Relaxed surfaces of NiPt (P4/mmm)

Miller indices refer to the conventional cell with roughly a = 2.7 Å, c = 3.6 Å. A slab's termination, or an adsorbate's site, needn't be the most stable one. Unless it was free, the lattice is the bulk crystal's, which may come from another functional.

A (101) slab with H added as an adsorbate (HNi16Pt16, net moment 17.9 μB), relaxed in RPBE with the first 16 atoms held:
33
Lattice="5.4757 4.572 0 -5.4757 4.572 0 0 0 20.798" pbc="T T F"
Pt -1.369 2.276 5.873
Pt 1.369 2.276 5.873
Ni -2.738 4.53 5.912
Ni 0 4.53 5.912
Ni 2.738 4.53 5.912
Pt -1.369 6.848 5.873
Pt 1.369 6.848 5.873
Ni 0 9.102 5.912
Ni -2.738 2.919 8.052
Ni 0 2.919 8.052
Ni 2.738 2.919 8.052
Pt -4.107 5.207 8.075
Pt -1.369 5.207 8.075
Pt 1.369 5.207 8.075
Pt 4.107 5.207 8.075
Ni 0 7.491 8.052
Ni 0 1.308 10.246
Pt -4.107 3.588 10.221
Pt -1.374 3.595 10.23
Pt 1.369 3.583 10.234
Pt 4.112 3.595 10.23
Ni -2.738 5.88 10.246
Ni -0.001 5.876 10.238
Ni 2.739 5.876 10.238
Pt -1.387 1.945 12.416
Ni -2.737 4.244 12.413
Ni -0.004 4.255 12.387
Ni 2.742 4.255 12.387
Pt -1.351 6.517 12.416
Pt 1.369 6.483 12.411
Ni 0 8.816 12.413
Pt 1.369 1.963 12.46
H -4.107 4.995 13.317

A (101) slab with H added as an adsorbate (HNi16Pt16, net moment 17.7 μB), relaxed in RPBE with the first 16 atoms held:
33
Lattice="5.4757 4.572 0 -5.4757 4.572 0 0 0 20.798" pbc="T T F"
Pt -1.369 2.276 5.873
Pt 1.369 2.276 5.873
Ni -2.738 4.53 5.912
Ni 0 4.53 5.912
Ni 2.738 4.53 5.912
Pt -1.369 6.848 5.873
Pt 1.369 6.848 5.873
Ni 0 9.102 5.912
Ni -2.738 2.919 8.052
Ni 0 2.919 8.052
Ni 2.738 2.919 8.052
Pt -4.107 5.207 8.075
Pt -1.369 5.207 8.075
Pt 1.369 5.207 8.075
Pt 4.107 5.207 8.075
Ni 0 7.491 8.052
Ni 0.002 1.311 10.245
Pt -4.106 3.596 10.219
Pt -1.37 3.596 10.219
Pt 1.369 3.59 10.223
Pt 4.107 3.59 10.223
Ni -0.002 5.883 10.245
Ni 2.738 5.876 10.243
Ni -2.738 5.885 10.257
Pt -1.369 1.957 12.413
Ni -2.738 4.26 12.386
Ni -0.012 4.284 12.375
Ni 2.738 4.299 12.399
Pt 1.369 6.529 12.413
Ni 0.012 8.856 12.375
Pt 1.333 1.954 12.469
Pt -1.333 6.526 12.469
H 2.738 2.725 13.323

A (101) slab with H added as an adsorbate (HNi16Pt16, net moment 18 μB), relaxed in RPBE with the first 16 atoms held:
33
Lattice="5.4757 4.572 0 -5.4757 4.572 0 0 0 20.798" pbc="T T F"
Pt -1.369 2.276 5.873
Pt 1.369 2.276 5.873
Ni -2.738 4.53 5.912
Ni 0 4.53 5.912
Ni 2.738 4.53 5.912
Pt -1.369 6.848 5.873
Pt 1.369 6.848 5.873
Ni 0 9.102 5.912
Ni -2.738 2.919 8.052
Ni 0 2.919 8.052
Ni 2.738 2.919 8.052
Pt -4.107 5.207 8.075
Pt -1.369 5.207 8.075
Pt 1.369 5.207 8.075
Pt 4.107 5.207 8.075
Ni 0 7.491 8.052
Ni 0 1.301 10.239
Pt -4.106 3.579 10.224
Pt -1.367 3.591 10.222
Pt 1.367 3.591 10.222
Pt 4.106 3.579 10.224
Ni -2.739 5.877 10.244
Ni 2.739 5.877 10.244
Ni 0 5.878 10.253
Pt -1.367 1.943 12.413
Pt 1.367 1.943 12.413
Ni -2.759 4.246 12.378
Ni 0 4.237 12.41
Ni 2.759 4.246 12.378
Ni 0 8.843 12.379
Pt -1.397 6.509 12.475
Pt 1.397 6.509 12.475
H 0 5.786 13.393
